Relaxed crystal structures

TeF6 (Im-3m), relaxed in r2SCAN:
{"group": "Im-3m", "cell": {"a": 6.446}, "sites": [["Te", "2a", 0, 0, 0], ["F", "12e", 0.2848, 0, 0]]}

Sb2Te2O11 (C2/c), relaxed in r2SCAN:
{"group": "C2/c", "cell": {"a": 26.978, "b": 4.874, "c": 5.311, "beta": 98.91}, "sites": [["Te", "8f", 0.067, 0.2481, 0.2772], ["Sb", "8f", 0.198, 0.2611, 0.3011], ["O", "4e", 0, 0.3912, 0.25], ["O", "8f", 0.0863, 0.4365, 0.5975], ["O", "8f", 0.0478, 0.0668, 0.955], ["O", "8f", 0.1334, 0.0988, 0.3116], ["O", "8f", 0.1826, 0.4062, 0.9683], ["O", "8f", 0.2276, 0.0813, 0.6337]]}

ZrTe3I2O18 (P-3), relaxed in r2SCAN:
{"group": "P-3", "cell": {"a": 4.992, "c": 13.291}, "sites": [["Zr", "1a", 0, 0, 0], ["I", "2d", "1/3", "2/3", 0.1696], ["Te", "2d", "1/3", "2/3", 0.6635], ["Te", "1b", 0, 0, 0.5], ["O", "6g", 0.0428, 0.3493, 0.0949], ["O", "6g", 0.6288, 0.9905, 0.2573], ["O", "6g", 0.7032, 0.6659, 0.4186]]}
